Relaxed point defects in OC35Al2Si34 (Pmm2)

Each is one defect in a periodic cell, named by the atoms that it adds and removes. Nearby atoms may have rearranged, and its site needn't be the most stable one. Unless it was free, the lattice is the bulk crystal's, which may come from another functional.

Al in place of one O atom (Al5C70OSi68, charge -1), loosely relaxed in r2SCAN:
144
Lattice="0 0 8.7316 9.2519 0 0 0 18.5159 0" pbc="T T T"
C 0.004 3.117 0.035
C 6.143 3.127 0.016
C 0.002 6.193 0.004
C 6.168 6.19 0.002
C 0.003 9.258 0.001
C 6.168 9.258 0.001
C 0.002 12.324 0.004
C 6.168 12.326 0.002
C 0.004 15.399 0.035
C 6.143 15.389 0.015
Si 4.597 0 1.043
Al 7.679 0 0.997
Al 1.573 0 1.139
Si 4.613 3.117 1.082
Si 7.695 3.117 1.108
Si 1.587 3.164 1.064
Si 1.551 6.203 1.087
Si 4.627 6.183 1.094
Si 7.709 6.191 1.089
Si 1.548 9.258 1.087
Si 4.628 9.258 1.091
Si 7.71 9.258 1.087
Si 1.551 12.314 1.087
Si 4.627 12.333 1.094
Si 7.709 12.325 1.089
Si 1.587 15.353 1.064
Si 4.613 15.399 1.082
Si 7.694 15.399 1.107
C 4.624 1.563 2.146
C 1.615 1.698 2.127
C 1.616 16.818 2.127
C 4.625 16.953 2.146
C 7.721 1.602 2.21
C 4.622 4.648 2.193
C 1.55 4.69 2.178
C 7.711 4.665 2.189
C 1.546 7.734 2.181
C 4.629 7.723 2.184
C 7.712 7.728 2.182
C 1.546 10.782 2.181
C 4.629 10.793 2.184
C 7.712 10.788 2.182
C 1.55 13.826 2.178
C 4.623 13.868 2.192
C 7.711 13.851 2.188
C 7.722 16.914 2.209
Si 3.085 1.556 3.249
Si 6.127 1.601 3.248
Si 0.159 1.828 3.226
Si 0.159 16.689 3.226
Si 6.127 16.915 3.248
Si 3.085 16.96 3.249
Si 6.169 4.648 3.276
Si 0.008 4.71 3.274
Si 3.081 4.65 3.279
Si 0.004 7.738 3.272
Si 3.086 7.723 3.273
Si 6.171 7.723 3.272
Si 0.004 10.778 3.272
Si 3.086 10.793 3.273
Si 6.171 10.794 3.272
Si 0.008 13.806 3.274
Si 3.081 13.866 3.279
Si 6.169 13.868 3.276
Al 8.209 0.001 3.539
C 3.043 0 4.285
C 6.185 0 4.291
C 3.085 3.109 4.365
C 6.17 3.108 4.372
C 0.015 3.248 4.401
C 0.003 6.231 4.369
C 3.086 6.193 4.369
C 6.173 6.191 4.364
C 0.002 9.258 4.368
C 3.087 9.258 4.366
C 6.171 9.258 4.365
C 0.003 12.285 4.369
C 3.086 12.323 4.369
C 6.173 12.325 4.364
C 0.015 15.269 4.4
C 3.085 15.407 4.365
C 6.17 15.408 4.371
Al 1.279 0 5.309
Si 4.566 0 5.413
Si 4.619 3.108 5.448
Si 4.619 15.408 5.447
Si 1.547 3.134 5.476
Si 7.716 3.122 5.473
Si 1.545 6.201 5.457
Si 4.63 6.187 5.451
Si 7.712 6.198 5.457
Si 1.545 9.258 5.457
Si 4.629 9.258 5.454
Si 7.712 9.258 5.456
Si 1.545 12.315 5.457
Si 4.63 12.329 5.451
Si 7.713 12.318 5.457
Si 1.547 15.382 5.475
Si 7.716 15.394 5.473
Al 7.655 0.001 5.768
C 4.606 1.563 6.502
C 4.634 4.656 6.536
C 4.631 7.724 6.547
C 4.631 10.792 6.547
C 4.634 13.86 6.536
C 4.607 16.953 6.502
C 1.491 1.602 6.556
C 1.55 4.677 6.557
C 7.708 4.67 6.552
C 1.546 7.731 6.554
C 7.71 7.729 6.552
C 1.546 10.785 6.554
C 7.71 10.787 6.552
C 1.55 13.839 6.557
C 7.709 13.846 6.552
C 1.491 16.914 6.556
C 7.674 1.683 6.692
C 7.674 16.834 6.691
Si 3.055 1.543 7.598
Si 9.25 1.69 7.583
Si 0.002 4.66 7.638
Si 3.098 4.657 7.627
Si 6.165 4.65 7.641
Si 0.002 7.725 7.638
Si 3.091 7.724 7.638
Si 6.169 7.722 7.641
Si 0.002 10.791 7.638
Si 3.091 10.792 7.638
Si 6.169 10.794 7.641
Si 0.002 13.856 7.637
Si 3.098 13.859 7.627
Si 6.165 13.866 7.641
Si 9.25 16.826 7.582
Si 3.055 16.973 7.598
Si 6.11 1.584 7.657
Si 6.11 16.933 7.656
C 3.095 0 8.649
O 9.238 0 8.638
C 6.095 0 8.651
C 3.103 3.121 8.688
C 3.093 6.193 8.73
C 3.09 9.258 8.73
C 3.094 12.323 8.729
C 3.103 15.395 8.687

Al in place of one O atom (Al5C70OSi68, charge +2, atomic moments summing to 0.5 μB), loosely relaxed in r2SCAN:
144
Lattice="0 0 8.7316 9.2519 0 0 0 18.5159 0" pbc="T T T"
C 0.009 3.101 0.031
C 6.157 3.12 0.014
C 0.002 6.188 0.007
C 3.09 6.191 0.003
C 6.166 6.192 0.006
C 0.002 9.258 0.006
C 3.088 9.258 0.003
C 6.168 9.258 0.005
C 0.002 12.328 0.007
C 3.09 12.325 0.003
C 6.166 12.325 0.006
C 0.009 15.416 0.031
C 6.157 15.396 0.014
Al 7.691 0 0.918
Si 4.612 0 1.037
Al 1.586 0 1.107
Si 4.614 3.133 1.079
Si 7.704 3.145 1.084
Si 1.574 3.154 1.08
Si 1.55 6.208 1.089
Si 4.625 6.198 1.094
Si 7.708 6.203 1.088
Si 1.547 9.258 1.089
Si 4.627 9.258 1.092
Si 7.709 9.258 1.089
Si 1.55 12.308 1.089
Si 4.625 12.318 1.094
Si 7.708 12.313 1.088
Si 1.574 15.363 1.08
Si 4.614 15.384 1.079
Si 7.704 15.371 1.084
C 4.617 1.567 2.131
C 4.617 16.949 2.131
C 1.562 1.643 2.184
C 7.736 1.585 2.206
C 1.546 4.674 2.181
C 4.622 4.65 2.186
C 7.712 4.657 2.187
C 1.544 7.73 2.185
C 4.628 7.724 2.188
C 7.712 7.726 2.186
C 1.544 10.787 2.185
C 4.628 10.792 2.188
C 7.712 10.79 2.186
C 1.546 13.842 2.181
C 4.622 13.866 2.186
C 7.712 13.859 2.187
C 1.562 16.873 2.184
C 7.736 16.931 2.206
Si 6.091 1.645 3.242
Si 0.104 1.881 3.229
Si 0.104 16.635 3.229
Si 6.091 16.871 3.242
Si 3.096 1.574 3.258
Si 0.006 4.731 3.271
Si 3.084 4.666 3.276
Si 6.164 4.674 3.271
Si 0.003 7.743 3.273
Si 3.086 7.729 3.274
Si 6.169 7.73 3.273
Si 0.003 10.773 3.273
Si 3.086 10.787 3.274
Si 6.169 10.786 3.273
Si 0.006 13.785 3.271
Si 6.164 13.842 3.271
Si 3.084 13.851 3.276
Si 3.096 16.942 3.257
Al 8.019 0 3.412
C 3.133 0 4.268
C 6.195 0 4.262
C 3.085 3.11 4.361
C 6.165 3.119 4.367
C 0.007 3.232 4.416
C 0.002 6.224 4.374
C 3.085 6.189 4.371
C 6.171 6.191 4.369
C 0.002 9.258 4.371
C 3.085 9.258 4.37
C 6.171 9.258 4.37
C 0.002 12.293 4.374
C 3.085 12.327 4.371
C 6.171 12.325 4.369
C 0.007 15.284 4.416
C 3.085 15.406 4.361
C 6.165 15.397 4.367
Al 1.557 0 5.435
Si 4.596 0 5.437
Si 4.615 3.128 5.45
Si 1.562 3.158 5.476
Si 7.701 3.159 5.471
Si 1.547 6.21 5.46
Si 4.628 6.196 5.456
Si 7.71 6.212 5.46
Si 1.544 9.258 5.458
Si 4.628 9.258 5.456
Si 7.711 9.258 5.459
Si 1.546 12.306 5.46
Si 4.628 12.32 5.456
Si 7.71 12.304 5.46
Si 1.562 15.359 5.476
Si 4.615 15.389 5.45
Si 7.701 15.357 5.471
Al 7.477 0 5.792
C 4.624 1.568 6.5
C 4.631 4.65 6.549
C 4.631 13.866 6.549
C 4.624 16.948 6.5
C 1.514 1.615 6.557
C 7.709 1.672 6.633
C 1.55 4.675 6.56
C 7.707 4.674 6.557
C 1.545 7.729 6.556
C 4.629 7.723 6.55
C 7.71 7.73 6.556
C 1.545 10.787 6.556
C 4.629 10.793 6.55
C 7.71 10.787 6.556
C 1.55 13.841 6.56
C 7.707 13.842 6.557
C 7.709 16.844 6.633
C 1.514 16.901 6.557
Si 3.084 1.556 7.619
Si 6.12 1.601 7.649
Si 0.016 1.692 7.573
Si 0.004 4.676 7.635
Si 3.092 4.669 7.637
Si 6.166 4.672 7.643
Si 0.002 7.73 7.639
Si 3.089 7.729 7.639
Si 6.167 7.73 7.641
Si 0.002 10.786 7.639
Si 3.089 10.787 7.639
Si 6.167 10.786 7.641
Si 0.004 13.84 7.635
Si 3.092 13.847 7.637
Si 6.166 13.844 7.643
Si 0.016 16.824 7.573
Si 6.12 16.915 7.649
Si 3.084 16.961 7.619
O 0.004 0 8.594
C 3.112 0 8.649
C 6.101 0 8.62
C 3.092 3.111 8.706
C 3.092 15.405 8.706

Al in place of one C atom (Al5C69O2Si68, charge -1), relaxed in r2SCAN:
144
Lattice="0 0 8.7316 9.2519 0 0 0 18.5159 0" pbc="T T T"
C 0.001 3.026 0.027
C 0 6.06 0.009
C 3.08 6.173 0.002
C 6.172 6.173 0.003
C 3.144 9.259 0
C 6.107 9.259 0.001
C 3.08 12.344 0.003
C 6.172 12.344 0.003
C 0 12.457 0.009
C 0.001 15.491 0.027
Si 4.626 0.001 1.04
Al 1.586 0.001 1.086
Al 7.665 0.001 1.086
Si 1.552 3.088 1.101
Si 4.626 3.087 1.074
Si 7.7 3.088 1.101
Si 1.545 6.172 1.1
Si 4.626 6.175 1.093
Si 7.708 6.172 1.1
Si 4.626 9.259 1.094
Si 1.544 12.345 1.1
Si 4.626 12.341 1.093
Si 7.708 12.345 1.1
Si 1.552 15.429 1.101
Si 4.626 15.43 1.073
Si 7.7 15.429 1.101
Si 1.761 9.258 1.282
Si 7.488 9.259 1.286
C 4.626 1.552 2.141
C 4.626 16.965 2.141
C 1.526 1.588 2.219
C 7.726 1.588 2.219
C 1.546 4.626 2.183
C 4.626 4.617 2.165
C 7.707 4.625 2.183
C 4.627 7.708 2.194
C 4.627 10.809 2.194
C 1.546 13.891 2.183
C 4.626 13.9 2.165
C 7.706 13.892 2.183
C 1.526 16.929 2.219
C 7.726 16.93 2.218
C 1.588 7.656 2.267
C 7.664 7.655 2.27
C 1.588 10.861 2.267
C 7.664 10.862 2.27
Si 0 1.637 3.208
Si 0 16.88 3.208
Si 3.099 1.543 3.257
Si 6.153 1.542 3.257
Si 0 4.625 3.264
Si 3.097 4.616 3.266
Si 6.156 4.616 3.265
Si 0 7.704 3.287
Si 3.111 7.684 3.316
Si 6.141 7.683 3.318
Si 0 10.813 3.287
Si 3.111 10.833 3.316
Si 6.141 10.834 3.319
Si 0 13.892 3.264
Si 3.096 13.901 3.266
Si 6.156 13.901 3.265
Si 3.099 16.975 3.257
Si 6.153 16.975 3.257
O 0 0.001 4.237
C 3.128 0.001 4.286
C 6.124 0.001 4.286
C 0 3.064 4.39
C 3.09 3.079 4.362
C 6.162 3.079 4.362
C 0 6.143 4.367
C 3.118 6.125 4.372
C 6.134 6.125 4.372
C -0.001 9.258 4.369
C 3.098 9.258 4.375
C 6.155 9.259 4.378
C 0 12.374 4.367
C 3.118 12.392 4.372
C 6.134 12.392 4.372
C 3.09 15.438 4.362
C 6.162 15.438 4.362
C 0 15.453 4.39
Al 1.588 0.001 5.445
Si 4.626 0.001 5.409
Al 7.664 0.001 5.445
Si 1.571 6.141 5.424
Si 7.682 6.141 5.427
Si 1.57 12.376 5.424
Si 7.682 12.376 5.427
Si 1.556 3.089 5.462
Si 4.626 3.09 5.452
Si 7.696 3.089 5.463
Si 4.626 6.148 5.48
Si 1.547 9.259 5.452
Si 4.626 9.259 5.475
Si 7.704 9.259 5.455
Si 4.626 12.369 5.48
Si 1.556 15.428 5.462
Si 4.626 15.427 5.452
Si 7.696 15.428 5.462
C 4.626 1.552 6.512
C 1.546 4.621 6.547
C 7.706 4.62 6.547
C 1.593 7.664 6.469
C 7.66 7.663 6.474
C 1.593 10.853 6.469
C 7.66 10.854 6.474
C 1.546 13.896 6.547
C 7.706 13.897 6.547
C 4.626 16.965 6.512
C 1.525 1.587 6.575
C 7.727 1.587 6.576
C 4.627 4.615 6.57
C 4.626 7.707 6.554
C 4.626 10.81 6.554
C 4.627 13.902 6.57
C 1.525 16.93 6.575
C 7.727 16.93 6.575
Si 0.003 7.469 7.467
Si 0.003 11.049 7.467
Si 3.094 1.544 7.621
Si 6.158 1.544 7.621
Si 0 1.621 7.571
Si 0 4.577 7.636
Si 3.081 4.627 7.647
Si 6.172 4.627 7.647
Si 3.081 7.717 7.64
Si 6.171 7.717 7.64
Si 3.08 10.8 7.64
Si 6.171 10.8 7.64
Si 0 13.941 7.636
Si 3.081 13.889 7.647
Si 6.171 13.89 7.647
Si 0 16.896 7.571
Si 3.093 16.973 7.621
Si 6.158 16.973 7.621
O 0 0.001 8.596
C 3.123 0.001 8.652
C 6.129 0.001 8.652
C 3.082 3.081 8.729
C 6.17 3.081 8.729
Al 9.248 9.258 8.73
C 3.082 15.436 8.729
C 6.17 15.436 8.729

Si in place of one O atom (Al4C70OSi69, charge +2), loosely relaxed in r2SCAN:
144
Lattice="0 0 8.7316 9.2519 0 0 0 18.5159 0" pbc="T T T"
C 0.01 3.098 0.031
C 6.153 3.12 0.005
C 0 6.188 0.006
C 3.087 6.19 0.003
C 6.162 6.191 0.005
C 3.085 9.258 0.003
C 6.164 9.258 0.005
C 9.251 9.258 0.004
C -0.001 12.329 0.006
C 3.087 12.326 0.002
C 6.162 12.325 0.005
C 0.01 15.418 0.03
C 6.152 15.395 0.004
Al 7.684 -0.001 0.915
Si 4.608 0 1.036
Al 1.581 0 1.127
Si 1.564 3.143 1.098
Si 4.614 3.133 1.076
Si 7.701 3.139 1.071
Si 1.547 6.207 1.089
Si 4.623 6.198 1.094
Si 7.705 6.201 1.085
Si 1.543 9.258 1.089
Si 4.624 9.258 1.093
Si 7.706 9.258 1.088
Si 1.547 12.309 1.089
Si 4.622 12.318 1.093
Si 7.705 12.315 1.085
Si 1.563 15.373 1.097
Si 4.614 15.383 1.076
Si 7.699 15.377 1.069
C 4.611 1.566 2.13
C 4.611 16.949 2.129
C 1.539 1.636 2.212
C 7.716 1.567 2.182
C 4.621 4.649 2.186
C 7.711 4.649 2.182
C 1.545 4.673 2.182
C 1.541 7.729 2.185
C 4.624 7.723 2.188
C 7.708 7.724 2.185
C 1.541 10.787 2.185
C 4.623 10.793 2.188
C 7.708 10.792 2.185
C 1.544 13.843 2.182
C 4.621 13.868 2.185
C 7.71 13.867 2.182
C 1.538 16.88 2.211
C 7.714 16.947 2.18
Si 6.102 1.648 3.22
Si 6.102 16.868 3.219
Si 3.092 1.578 3.259
Si 0.059 1.846 3.279
Si 0.004 4.727 3.272
Si 3.081 4.666 3.275
Si 6.165 4.671 3.267
Si -0.001 7.743 3.272
Si 3.082 7.729 3.275
Si 6.166 7.729 3.272
Si -0.001 10.773 3.272
Si 3.082 10.787 3.274
Si 6.165 10.787 3.272
Si 0.004 13.789 3.272
Si 6.165 13.845 3.267
Si 3.081 13.85 3.274
Si 0.056 16.671 3.275
Si 3.092 16.938 3.258
Si 8.093 0.001 3.442
C 6.283 0 4.214
C 3.177 0 4.269
C 3.086 3.111 4.363
C 6.169 3.112 4.362
C 0.001 3.246 4.417
C 3.082 6.189 4.37
C 6.168 6.188 4.367
C 9.25 6.225 4.371
C 3.082 9.258 4.371
C 6.167 9.258 4.368
C 9.25 9.258 4.37
C 3.082 12.328 4.37
C 6.167 12.329 4.366
C 9.25 12.292 4.37
C 0 15.272 4.416
C 3.085 15.405 4.362
C 6.168 15.404 4.361
Si 4.63 0 5.447
Si 4.619 3.127 5.446
Si 4.618 15.389 5.445
Al 1.662 0.001 5.498
Si 1.558 3.164 5.47
Si 7.703 3.16 5.473
Si 1.542 6.212 5.458
Si 4.625 6.196 5.455
Si 7.708 6.211 5.457
Si 1.54 9.258 5.457
Si 4.625 9.258 5.456
Si 7.708 9.258 5.457
Si 1.542 12.304 5.457
Si 4.624 12.32 5.455
Si 7.708 12.305 5.457
Si 1.557 15.353 5.469
Si 7.703 15.356 5.472
Al 7.569 0.001 5.757
C 4.636 1.566 6.498
C 4.628 4.648 6.546
C 4.627 13.868 6.545
C 4.636 16.95 6.497
C 1.519 1.622 6.56
C 7.717 1.666 6.632
C 1.548 4.676 6.559
C 7.703 4.674 6.559
C 1.541 7.729 6.556
C 4.626 7.723 6.55
C 7.706 7.729 6.554
C 1.541 10.787 6.556
C 4.626 10.794 6.55
C 7.706 10.787 6.554
C 1.547 13.841 6.558
C 7.702 13.842 6.559
C 1.519 16.895 6.559
C 7.717 16.851 6.631
Si 3.091 1.559 7.627
Si 6.13 1.595 7.646
Si 0.018 1.691 7.579
Si 0.002 4.677 7.635
Si 3.088 4.668 7.638
Si 6.161 4.673 7.641
Si 3.086 7.729 7.639
Si 6.165 7.73 7.641
Si 9.25 7.73 7.638
Si 3.085 10.787 7.639
Si 6.165 10.786 7.64
Si 9.249 10.786 7.638
Si 0.001 13.84 7.634
Si 3.087 13.849 7.637
Si 6.161 13.843 7.64
Si 0.018 16.825 7.578
Si 6.129 16.921 7.645
Si 3.091 16.958 7.627
O 0.002 0 8.598
C 6.094 0 8.62
C 3.105 0 8.653
C 3.087 3.109 8.713
C 3.086 15.407 8.713

Si in place of one O atom (Al4C70OSi69, charge +4), loosely relaxed in r2SCAN:
144
Lattice="0 0 8.7316 9.2519 0 0 0 18.5159 0" pbc="T T T"
C 0.007 3.089 0.035
C 6.158 3.106 0.014
C 0.001 6.185 0.009
C 3.087 6.189 0.004
C 6.166 6.188 0.008
C 0 9.258 0.008
C 3.086 9.258 0.005
C 6.168 9.258 0.007
C 0.001 12.332 0.009
C 3.087 12.327 0.004
C 6.166 12.328 0.008
C 0.007 15.427 0.035
C 6.158 15.41 0.014
Al 7.705 0 0.866
Si 4.615 0 1.04
Al 1.593 0 1.085
Si 4.612 3.144 1.082
Si 1.574 3.162 1.079
Si 7.699 3.181 1.056
Si 1.549 6.215 1.088
Si 4.623 6.205 1.093
Si 7.706 6.212 1.084
Si 1.546 9.258 1.091
Si 4.625 9.258 1.093
Si 7.709 9.258 1.089
Si 1.549 12.301 1.088
Si 4.623 12.311 1.093
Si 7.706 12.304 1.084
Si 7.699 15.335 1.056
Si 1.574 15.354 1.079
Si 4.612 15.373 1.082
C 4.606 1.569 2.129
C 4.606 16.947 2.128
C 7.733 1.541 2.239
C 1.553 1.617 2.194
C 7.71 4.644 2.191
C 1.547 4.665 2.183
C 4.623 4.65 2.187
C 1.543 7.726 2.189
C 4.626 7.723 2.19
C 7.71 7.722 2.191
C 1.542 10.79 2.189
C 4.626 10.793 2.19
C 7.71 10.794 2.191
C 1.547 13.851 2.182
C 4.623 13.866 2.186
C 7.71 13.872 2.191
C 1.552 16.9 2.194
C 7.733 16.975 2.239
Si 0.094 1.906 3.166
Si 0.093 16.611 3.165
Si 7.873 0 3.323
Si 3.098 1.581 3.269
Si 6.046 1.678 3.251
Si 0.008 4.727 3.261
Si 3.087 4.673 3.277
Si 6.158 4.686 3.273
Si 0.002 7.741 3.272
Si 3.086 7.732 3.276
Si 6.166 7.734 3.275
Si 0.002 10.775 3.272
Si 3.086 10.785 3.275
Si 6.166 10.783 3.274
Si 0.008 13.789 3.261
Si 3.086 13.843 3.277
Si 6.158 13.83 3.273
Si 6.046 16.838 3.251
Si 3.098 16.936 3.269
C 6.21 0 4.227
C 3.165 0 4.271
C 3.086 3.109 4.361
C 6.161 3.124 4.371
C 0.001 3.166 4.423
C 0.001 6.202 4.378
C 3.085 6.186 4.373
C 6.169 6.19 4.372
C 0 9.258 4.374
C 3.084 9.258 4.372
C 6.169 9.258 4.372
C 0 12.314 4.378
C 3.085 12.33 4.373
C 6.169 12.327 4.372
C 0.001 15.35 4.422
C 3.086 15.408 4.361
C 6.161 15.392 4.371
Si 4.605 0 5.462
Si 4.611 3.136 5.457
Si 1.573 3.157 5.478
Si 7.691 3.159 5.477
Si 1.548 6.213 5.461
Si 4.626 6.203 5.459
Si 7.707 6.214 5.461
Si 1.544 9.258 5.458
Si 4.626 9.258 5.457
Si 7.709 9.258 5.459
Si 1.548 12.303 5.461
Si 4.626 12.314 5.459
Si 7.706 12.302 5.461
Si 1.573 15.359 5.477
Si 4.611 15.38 5.456
Si 7.69 15.358 5.477
Al 1.712 0 5.553
Al 7.536 0 5.746
C 4.636 1.568 6.501
C 4.636 16.948 6.501
C 1.53 1.626 6.574
C 7.717 1.66 6.619
C 4.629 4.646 6.554
C 1.547 4.668 6.558
C 7.706 4.667 6.556
C 1.543 7.727 6.556
C 4.628 7.722 6.553
C 7.709 7.727 6.556
C 1.543 10.789 6.556
C 4.628 10.794 6.553
C 7.709 10.789 6.556
C 1.547 13.849 6.557
C 7.706 13.849 6.556
C 4.628 13.871 6.554
C 1.53 16.89 6.573
C 7.717 16.856 6.619
Si 3.103 1.564 7.637
Si 6.129 1.594 7.644
Si 0.02 1.697 7.567
Si 0.002 4.687 7.629
Si 3.089 4.677 7.639
Si 6.166 4.68 7.641
Si 0.001 7.734 7.637
Si 3.087 7.733 7.639
Si 6.166 7.733 7.641
Si 0.001 10.782 7.637
Si 3.087 10.783 7.639
Si 6.166 10.783 7.641
Si 0.002 13.829 7.629
Si 3.089 13.839 7.639
Si 6.165 13.836 7.641
Si 0.02 16.819 7.567
Si 6.129 16.922 7.643
Si 3.103 16.952 7.637
O 0.014 0 8.591
C 3.125 0 8.65
C 6.1 0 8.623
C 3.093 3.11 8.716
C 3.093 15.406 8.716

Si in place of one O atom (Al4C70OSi69, charge -2), relaxed in r2SCAN:
144
Lattice="0 0 8.7316 9.2519 0 0 0 18.5159 0" pbc="T T T"
C -0.001 3.123 0.02
C 3.117 3.148 0
C 6.134 3.148 -0.001
C 0 6.192 0.001
C 3.089 6.194 0.001
C 6.163 6.194 0
C -0.001 9.257 0.001
C 3.086 9.257 0.001
C 6.165 9.257 0.001
C 0 12.323 0.001
C 3.089 12.321 0.001
C 6.163 12.321 0
C -0.001 15.392 0.02
C 3.117 15.367 0
C 6.134 15.367 -0.001
Al 1.584 -0.001 1.11
Si 4.626 -0.001 1.057
Al 7.666 -0.001 1.114
Si 1.575 3.144 1.071
Si 4.626 3.118 1.1
Si 7.676 3.144 1.073
Si 1.545 6.193 1.09
Si 4.626 6.179 1.098
Si 7.706 6.193 1.09
Si 1.543 9.257 1.089
Si 4.626 9.257 1.093
Si 7.708 9.257 1.089
Si 1.545 12.322 1.09
Si 4.626 12.336 1.098
Si 7.706 12.321 1.09
Si 1.575 15.371 1.071
Si 4.626 15.397 1.1
Si 7.676 15.371 1.072
C 4.625 1.569 2.148
C 1.563 1.672 2.136
C 7.686 1.674 2.139
C 1.564 16.842 2.136
C 7.686 16.841 2.139
C 4.625 16.945 2.148
C 1.545 4.682 2.182
C 4.626 4.656 2.204
C 7.707 4.683 2.182
C 1.542 7.732 2.181
C 4.626 7.724 2.186
C 7.709 7.732 2.181
C 1.542 10.783 2.181
C 4.626 10.791 2.186
C 7.709 10.783 2.181
C 1.545 13.832 2.182
C 7.707 13.832 2.182
C 4.626 13.858 2.204
Si 0 1.769 3.133
Si 0 16.746 3.133
Si 3.079 1.543 3.251
Si 6.171 1.543 3.251
Si 3.078 4.639 3.281
Si 6.173 4.639 3.281
Si 0 4.685 3.278
Si 0 7.732 3.272
Si 3.082 7.72 3.274
Si 6.169 7.72 3.274
Si 0 10.783 3.272
Si 3.082 10.795 3.274
Si 6.169 10.795 3.274
Si 0 13.83 3.278
Si 3.078 13.876 3.281
Si 6.173 13.876 3.281
Si 3.079 16.972 3.251
Si 6.171 16.971 3.251
Si 0.001 -0.001 4.326
C 3.173 -0.001 4.287
C 6.08 -0.001 4.286
C 3.08 3.1 4.366
C 6.17 3.1 4.367
C 0 3.194 4.384
C 0 6.22 4.368
C 3.081 6.192 4.367
C 6.17 6.192 4.367
C 0 9.257 4.368
C 3.083 9.257 4.366
C 6.168 9.257 4.367
C 0 12.294 4.368
C 3.081 12.323 4.367
C 6.17 12.323 4.367
C 0 15.32 4.384
C 3.08 15.415 4.367
C 6.171 15.415 4.367
Si 4.627 -0.001 5.393
Si 4.626 3.092 5.446
Si 4.626 15.422 5.446
Si 1.543 3.107 5.469
Si 7.709 3.106 5.47
Si 1.541 6.192 5.458
Si 4.626 6.183 5.451
Si 7.71 6.192 5.458
Si 1.542 9.257 5.458
Si 4.626 9.257 5.456
Si 7.709 9.257 5.458
Si 1.541 12.323 5.458
Si 4.626 12.332 5.451
Si 7.71 12.323 5.458
Si 1.543 15.408 5.469
Si 7.709 15.409 5.469
Al 1.771 -0.001 5.63
Al 7.483 -0.001 5.63
C 4.626 1.567 6.523
C 1.546 4.673 6.549
C 4.626 4.658 6.531
C 7.706 4.672 6.548
C 4.626 7.725 6.547
C 4.626 10.79 6.547
C 1.546 13.842 6.549
C 7.706 13.842 6.548
C 4.626 13.857 6.531
C 4.626 16.948 6.523
C 1.543 7.729 6.552
C 7.708 7.729 6.552
C 1.543 10.785 6.552
C 7.708 10.786 6.552
C 1.566 1.662 6.663
C 7.685 1.661 6.664
C 1.566 16.853 6.663
C 7.685 16.854 6.664
Si 9.251 1.656 7.591
Si 0 4.652 7.63
Si 3.094 4.652 7.63
Si 6.157 4.651 7.63
Si -0.001 7.722 7.639
Si 3.086 7.721 7.64
Si 6.165 7.721 7.64
Si -0.001 10.793 7.639
Si 3.086 10.793 7.64
Si 6.165 10.793 7.64
Si 0 13.863 7.63
Si 3.094 13.863 7.63
Si 6.158 13.863 7.63
Si -0.001 16.859 7.591
Si 3.112 1.578 7.664
Si 6.138 1.578 7.665
Si 3.113 16.937 7.664
Si 6.138 16.937 7.665
O -0.001 0 8.61
C 3.13 -0.001 8.666
C 6.122 -0.001 8.667
